Relaxed structures from a DFT study of a free-standing (-111) film of 6 cation layers cut from monoclinic (P21/c) HfO2; bare, doped with 1 Ce for Hf per 44 Å² cell

They can include metastable forms, forms that only their symmetry keeps from distorting, and reference structures, such as a clean host or a free molecule. Many lattices were held, and may come from another functional. Learned potentials proposed many of the starting structures, and made any amorphous part.

A film (1 Ce, 23 Hf and 48 O atoms), relaxed in r2SCAN+rVV10:
72
Lattice="6.6928 0 0 3.2212 6.5086 0 0 0 32.3" pbc="T T F"
O 8.475 4.333 7.022
O 5.52 3.483 7.46
O 0.294 0.14 7.576
O 3.377 2.313 7.927
Hf 3.538 4.424 7.911
Hf 5.363 1.539 8.181
O 7.22 6.461 8.202
Hf 2.073 0.831 8.469
Hf 7.124 4.407 8.453
O 7.312 2.271 8.962
O 5.13 5.357 9.171
O 2.355 4.509 9.515
O 5.116 1.839 10.141
O 2.355 1.11 10.519
O 6.865 4.194 10.75
Hf 7.069 2.031 11.064
O 3.41 6.497 11.191
Hf 5.353 5.568 11.292
Hf 8.808 4.935 11.493
O 4.057 4.033 11.634
Hf 3.845 2.015 11.767
O 7.309 6.35 12.054
O 1.887 2.909 12.274
O 5.771 2.133 12.636
O 5.142 6.015 13.304
O 9.044 5.203 13.677
O 3.613 1.791 13.897
Hf 7.07 6.111 14.193
O 6.874 4.084 14.317
Hf 2.117 3.203 14.466
Hf 5.581 2.531 14.636
O 0.825 1.645 14.769
Hf 3.854 6.123 14.881
O 4.087 3.941 15.2
O 5.35 0.524 15.406
O 5.787 6.222 15.781
O 1.914 3.622 16.451
O 5.824 2.813 16.819
O 3.615 5.902 17.028
Hf 3.85 3.72 17.346
O 3.655 1.69 17.462
Hf 5.594 0.804 17.584
Hf 2.363 0.129 17.768
O 7.523 5.76 17.91
Hf 7.318 3.734 18.04
O 0.87 1.545 18.33
O 5.349 4.639 18.554
O 2.561 3.828 18.929
O 5.408 1.209 19.583
O 2.591 0.422 19.957
O 7.081 3.498 20.178
Hf 7.322 1.32 20.462
O 3.655 5.809 20.617
Hf 5.59 4.915 20.767
Hf 2.356 4.268 20.928
Hf 4.101 1.315 21.142
O 4.291 3.352 21.055
O 7.564 5.663 21.448
O 2.109 2.229 21.699
O 6.061 1.48 22.093
O 5.411 5.307 22.75
O 2.528 4.468 23.089
O 3.831 1.066 23.205
Hf 7.33 5.439 23.687
Hf 2.377 2.48 23.757
Hf 5.765 1.822 24.048
O 7.125 3.409 24.003
O 1.078 1.129 24.479
Ce 4.182 5.399 24.605
O 4.136 3.027 24.761
O 8.771 6.447 24.803
O 6.082 5.579 25.278

A film (1 Ce, 23 Hf and 48 O atoms), relaxed in r2SCAN+rVV10:
72
Lattice="6.6928 0 0 3.2212 6.5086 0 0 0 32.2" pbc="T T F"
O 8.477 4.332 6.996
O 5.521 3.482 7.434
O 0.295 0.139 7.55
O 3.378 2.311 7.901
Hf 3.539 4.422 7.885
Hf 5.365 1.537 8.154
O 7.222 6.46 8.175
Hf 2.074 0.829 8.443
Hf 7.125 4.406 8.427
O 7.314 2.27 8.935
O 5.131 5.355 9.145
O 2.357 4.508 9.489
O 5.118 1.839 10.114
O 2.357 1.109 10.493
O 6.866 4.195 10.724
Hf 7.071 2.031 11.036
O 3.412 6.497 11.164
Hf 5.355 5.568 11.267
Hf 8.81 4.937 11.467
O 4.059 4.033 11.609
Hf 3.848 2.015 11.74
O 7.311 6.351 12.029
O 1.889 2.91 12.246
O 5.774 2.136 12.608
O 5.144 6.017 13.278
O 9.046 5.205 13.65
O 3.617 1.793 13.87
Hf 7.071 6.114 14.169
O 6.876 4.088 14.295
Hf 2.12 3.205 14.433
Hf 5.584 2.532 14.609
O 0.826 1.648 14.734
Hf 3.856 6.128 14.856
O 4.092 3.945 15.173
O 5.351 0.527 15.381
O 5.788 6.236 15.757
O 1.919 3.614 16.417
O 5.828 2.81 16.793
O 3.619 5.91 17.002
Hf 3.854 3.726 17.315
O 3.66 1.699 17.458
Hf 5.597 0.807 17.566
Hf 2.367 0.138 17.748
O 7.519 5.762 17.865
Hf 7.327 3.738 18.003
O 0.87 1.549 18.319
O 5.353 4.643 18.526
O 2.559 3.872 18.881
O 5.41 1.151 19.576
O 2.603 0.412 19.946
O 7.093 3.498 20.141
Hf 7.325 1.32 20.456
O 3.672 5.814 20.646
Hf 5.597 4.897 20.717
O 4.281 3.328 20.943
Hf 2.355 4.271 20.893
Hf 4.135 1.301 21.158
O 7.522 5.643 21.488
O 2.133 2.231 21.683
O 6.052 1.537 22.066
O 5.394 5.066 22.747
O 2.584 4.474 22.99
O 3.831 1.027 23.29
Hf 2.406 2.51 23.738
Hf 7.276 5.418 23.779
O 1.15 0.935 24.174
Ce 5.811 1.842 24.267
O 7.346 3.416 24.303
Hf 4.143 5.355 24.309
O 3.983 3.255 24.817
O 8.896 6.212 24.853
O 5.9 5.5 25.204

A film (1 Ce, 23 Hf and 48 O atoms), relaxed in r2SCAN+rVV10:
72
Lattice="6.6928 0 0 3.2212 6.5086 0 0 0 32.3" pbc="T T F"
O 8.493 4.313 6.98
O 5.536 3.464 7.418
O 0.31 0.121 7.537
O 3.393 2.295 7.89
Hf 3.555 4.406 7.87
Hf 5.38 1.52 8.139
O 7.236 6.442 8.154
Hf 2.089 0.812 8.43
Hf 7.14 4.388 8.411
O 7.328 2.253 8.92
O 5.148 5.338 9.131
O 2.371 4.493 9.473
O 5.133 1.82 10.1
O 2.372 1.093 10.48
O 6.881 4.176 10.71
Hf 7.085 2.012 11.023
O 3.427 6.478 11.145
Hf 5.37 5.55 11.254
Hf 8.824 4.92 11.451
O 4.073 4.015 11.597
Hf 3.865 1.996 11.726
O 7.325 6.332 12.013
O 1.904 2.893 12.234
O 5.79 2.111 12.597
O 5.157 6.004 13.264
O 9.059 5.191 13.634
O 3.631 1.774 13.856
Hf 7.084 6.096 14.154
O 6.889 4.067 14.272
Hf 2.135 3.188 14.41
Hf 5.598 2.513 14.603
O 0.846 1.632 14.732
Hf 3.866 6.111 14.845
O 4.102 3.928 15.153
O 5.363 0.506 15.375
O 5.804 6.204 15.744
O 1.929 3.625 16.399
O 5.847 2.789 16.773
O 3.623 5.899 16.988
Hf 3.864 3.711 17.298
O 3.661 1.682 17.395
Hf 5.599 0.801 17.57
Hf 2.371 0.134 17.723
O 7.536 5.762 17.92
Hf 7.368 3.721 17.979
O 0.85 1.523 18.303
O 5.388 4.623 18.435
O 2.608 3.843 18.902
O 5.361 1.26 19.588
O 2.567 0.494 19.919
O 7.186 3.432 20.113
Hf 7.294 1.313 20.459
O 3.521 5.825 20.617
Ce 5.542 4.831 20.761
Hf 2.29 4.234 20.967
Hf 4.071 1.245 21.195
O 4.142 3.28 21.151
O 7.557 5.66 21.553
O 2.045 2.168 21.78
O 6.022 1.549 22.102
O 5.309 5.392 22.849
O 2.536 4.476 23.115
O 3.839 1.056 23.316
Hf 2.371 2.493 23.801
Hf 7.23 5.445 23.883
Hf 5.776 1.8 24.081
O 7.128 3.39 24.066
O 1.059 1.031 24.382
Hf 4.117 5.415 24.428
O 4.159 3.187 24.705
O 8.839 6.365 24.843
O 5.881 5.508 25.32

A film (1 Ce, 23 Hf and 48 O atoms), relaxed in r2SCAN+rVV10:
72
Lattice="6.6928 0 0 3.2212 6.5086 0 0 0 32.3" pbc="T T F"
O 8.484 4.31 7.017
O 5.529 3.458 7.456
O 0.303 0.114 7.573
O 3.386 2.284 7.912
Hf 3.548 4.397 7.905
Hf 5.373 1.513 8.178
O 7.233 6.435 8.21
Hf 7.134 4.38 8.449
Hf 2.082 0.806 8.465
O 7.321 2.245 8.957
O 5.139 5.331 9.165
O 2.369 4.472 9.511
O 5.124 1.824 10.136
O 2.364 1.089 10.514
O 6.875 4.17 10.744
Hf 7.078 2.007 11.06
O 3.418 6.472 11.174
Hf 5.363 5.546 11.282
Hf 8.817 4.912 11.487
O 4.07 4.012 11.639
Hf 3.854 1.994 11.763
O 7.318 6.329 12.043
O 1.897 2.888 12.272
O 5.783 2.1 12.634
O 5.15 6.015 13.291
O 9.053 5.19 13.667
O 3.621 1.775 13.893
Hf 7.081 6.096 14.18
O 6.881 4.067 14.287
Hf 2.124 3.189 14.465
Hf 5.587 2.525 14.632
O 0.839 1.633 14.79
Hf 3.866 6.104 14.868
O 4.089 3.927 15.192
O 5.36 0.511 15.393
O 5.804 6.181 15.771
O 1.914 3.654 16.447
O 5.827 2.819 16.805
O 3.623 5.895 17.017
O 3.66 1.68 17.43
Hf 3.843 3.712 17.357
Hf 5.616 0.806 17.547
Hf 2.363 0.126 17.748
Hf 7.321 3.736 18.042
O 7.537 5.776 17.963
O 0.9 1.563 18.289
O 5.34 4.633 18.553
O 2.567 3.79 18.957
O 5.477 1.326 19.517
O 2.485 0.379 19.921
O 7.064 3.52 20.168
Hf 7.345 1.36 20.463
O 3.553 5.865 20.634
Hf 5.54 4.929 20.765
Hf 2.308 4.29 20.98
O 4.25 3.456 21.123
Ce 4.123 1.293 21.177
O 7.46 5.563 21.571
O 2.044 2.277 21.783
O 6.136 1.566 22.178
O 5.312 5.406 22.757
O 2.543 4.512 23.11
O 3.856 1.083 23.429
Hf 2.382 2.539 23.838
Hf 7.236 5.454 23.876
Hf 5.809 1.817 24.144
O 7.162 3.41 24.165
O 1.091 1.051 24.399
Hf 4.13 5.442 24.369
O 4.166 3.246 24.714
O 8.868 6.367 24.846
O 5.879 5.524 25.283

A film (1 Ce, 23 Hf and 48 O atoms), relaxed in r2SCAN+rVV10:
72
Lattice="6.6928 0 0 3.2212 6.5086 0 0 0 32.2" pbc="T T F"
O 8.47 4.32 6.984
O 5.515 3.469 7.422
O 0.289 0.125 7.538
O 3.372 2.297 7.884
Hf 3.534 4.41 7.872
Hf 5.359 1.525 8.142
O 7.217 6.447 8.168
Hf 2.068 0.816 8.431
Hf 7.119 4.392 8.415
O 7.307 2.257 8.922
O 5.125 5.342 9.133
O 2.353 4.489 9.477
O 5.111 1.83 10.101
O 2.35 1.098 10.48
O 6.86 4.181 10.712
Hf 7.064 2.018 11.025
O 3.404 6.483 11.145
Hf 5.348 5.557 11.253
Hf 8.803 4.924 11.454
O 4.054 4.022 11.603
Hf 3.842 2.003 11.727
O 7.303 6.338 12.013
O 1.883 2.898 12.235
O 5.768 2.115 12.597
O 5.135 6.015 13.263
O 9.037 5.198 13.635
O 3.609 1.779 13.857
Hf 7.064 6.102 14.151
O 6.869 4.074 14.265
Hf 2.114 3.193 14.422
Hf 5.574 2.529 14.597
O 0.823 1.639 14.744
Hf 3.847 6.112 14.844
O 4.078 3.933 15.152
O 5.345 0.518 15.368
O 5.78 6.197 15.741
O 1.913 3.644 16.402
O 5.806 2.826 16.776
O 3.605 5.882 16.994
Hf 3.843 3.718 17.319
O 3.637 1.682 17.379
Hf 5.577 0.81 17.528
Hf 2.361 0.122 17.718
O 7.524 5.757 17.843
Hf 7.329 3.743 17.977
O 0.847 1.549 18.205
O 5.353 4.632 18.524
O 2.559 3.764 18.913
O 5.293 1.188 19.549
O 2.663 0.383 19.92
O 7.115 3.6 20.139
Ce 7.293 1.336 20.489
O 3.651 5.713 20.502
Hf 5.599 4.909 20.728
Hf 2.36 4.267 20.945
O 4.333 3.333 21.047
Hf 4.066 1.298 21.21
O 7.54 5.654 21.539
O 2.205 2.279 21.783
O 5.956 1.468 22.202
O 5.305 5.427 22.697
O 2.577 4.514 23.089
O 3.811 1.079 23.352
Hf 2.393 2.541 23.83
Hf 7.258 5.463 23.791
O 7.137 3.405 24.008
Hf 5.756 1.824 24.147
Hf 4.145 5.468 24.328
O 1.071 1.066 24.386
O 4.164 3.226 24.721
O 8.848 6.371 24.821
O 5.897 5.513 25.216

A film (1 Ce, 23 Hf and 48 O atoms), relaxed in r2SCAN+rVV10:
72
Lattice="6.6928 0 0 3.2212 6.5086 0 0 0 32.3" pbc="T T F"
O 8.498 4.301 7.017
O 5.54 3.454 7.444
O 0.32 0.094 7.557
O 3.397 2.269 7.889
Hf 3.56 4.384 7.906
Hf 5.384 1.503 8.145
O 7.244 6.423 8.184
Hf 2.097 0.786 8.445
Hf 7.144 4.371 8.445
O 7.336 2.233 8.928
O 5.155 5.32 9.167
O 2.384 4.454 9.518
O 5.131 1.819 10.095
O 2.376 1.082 10.495
O 6.884 4.167 10.737
Hf 7.101 2.005 11.023
O 3.442 6.462 11.155
Hf 5.372 5.54 11.296
Hf 8.826 4.917 11.496
Hf 3.859 1.985 11.721
O 4.089 4.003 11.66
O 7.314 6.328 12.045
O 1.907 2.892 12.26
O 5.787 2.039 12.557
O 5.16 5.959 13.335
O 9.111 5.242 13.651
O 3.572 1.762 13.864
O 7.007 4.127 14.214
Hf 7.095 6.15 14.204
Hf 2.17 3.227 14.48
Ce 5.618 2.588 14.666
O 0.945 1.62 14.822
Hf 3.878 6.115 14.926
O 3.984 3.993 15.308
O 5.367 0.439 15.489
O 5.822 6.135 15.83
O 1.854 3.621 16.503
O 5.778 2.82 16.983
O 3.623 5.917 17.104
Hf 3.799 3.729 17.445
O 3.627 1.683 17.474
Hf 5.576 0.795 17.674
Hf 2.348 0.132 17.823
O 7.506 5.766 18.027
Hf 7.3 3.739 18.122
O 0.851 1.547 18.409
O 5.32 4.657 18.639
O 2.536 3.811 19.012
O 5.374 1.227 19.666
O 2.571 0.443 20.023
O 7.061 3.507 20.26
Hf 7.306 1.333 20.534
O 3.613 5.824 20.659
Hf 5.561 4.926 20.808
Hf 2.321 4.293 21.025
O 4.267 3.366 21.127
Hf 4.079 1.322 21.239
O 7.502 5.668 21.557
O 2.1 2.238 21.787
O 6.033 1.503 22.163
O 5.314 5.368 22.787
O 2.544 4.505 23.134
O 3.835 1.084 23.344
Hf 2.381 2.521 23.836
Hf 7.241 5.458 23.851
Hf 5.783 1.816 24.12
O 7.144 3.403 24.09
O 1.077 1.046 24.389
Hf 4.136 5.44 24.393
O 4.16 3.216 24.726
O 8.848 6.379 24.842
O 5.892 5.528 25.283

A film (1 Ce, 23 Hf and 48 O atoms), relaxed in r2SCAN+rVV10:
72
Lattice="6.6928 0 0 3.2212 6.5086 0 0 0 32.3" pbc="T T F"
O 8.495 4.309 7.016
O 5.543 3.45 7.46
O 0.312 0.106 7.58
O 3.399 2.269 7.891
Hf 3.562 4.388 7.901
Hf 5.386 1.507 8.195
O 7.255 6.426 8.254
Hf 2.093 0.808 8.469
Hf 7.149 4.366 8.45
O 7.329 2.236 8.965
O 5.151 5.324 9.16
O 2.395 4.432 9.512
O 5.13 1.854 10.151
O 2.371 1.093 10.513
O 6.886 4.161 10.742
Hf 7.078 1.995 11.083
O 3.429 6.459 11.167
Hf 5.39 5.542 11.257
Hf 8.819 4.904 11.479
O 4.09 4.024 11.701
Hf 3.855 1.993 11.783
O 7.355 6.342 12.01
O 1.89 2.88 12.282
O 5.796 2.061 12.681
O 5.235 6.122 13.236
O 8.95 5.147 13.641
O 3.604 1.795 13.897
Hf 7.1 6.128 14.2
O 6.809 4.109 14.341
Hf 2.09 3.208 14.5
Hf 5.554 2.537 14.686
O 7.496 1.744 14.893
Ce 3.875 6.105 14.89
O 4.041 3.842 15.283
O 5.276 0.563 15.484
O 5.88 6.233 15.865
O 1.896 3.694 16.497
O 5.808 2.825 16.89
O 3.621 5.906 17.195
Hf 3.829 3.717 17.445
O 3.636 1.699 17.561
Hf 5.581 0.821 17.678
Hf 2.363 0.134 17.866
O 7.523 5.775 18.034
Hf 7.314 3.742 18.103
O 0.862 1.573 18.407
O 5.353 4.632 18.638
O 2.546 3.81 19.01
O 5.394 1.239 19.671
O 2.583 0.44 20.033
O 7.079 3.512 20.262
Hf 7.32 1.341 20.538
O 3.633 5.827 20.655
Hf 5.579 4.921 20.816
Hf 2.337 4.296 21.016
O 4.282 3.368 21.132
Hf 4.096 1.324 21.245
O 7.521 5.672 21.559
O 2.118 2.24 21.788
O 6.05 1.506 22.167
O 5.333 5.369 22.79
O 2.562 4.509 23.135
O 3.853 1.087 23.347
Hf 2.398 2.526 23.836
Hf 7.261 5.46 23.852
Hf 5.801 1.817 24.125
O 7.16 3.405 24.089
O 1.095 1.048 24.392
Hf 4.154 5.442 24.396
O 4.177 3.219 24.728
O 8.866 6.381 24.845
O 5.911 5.529 25.284
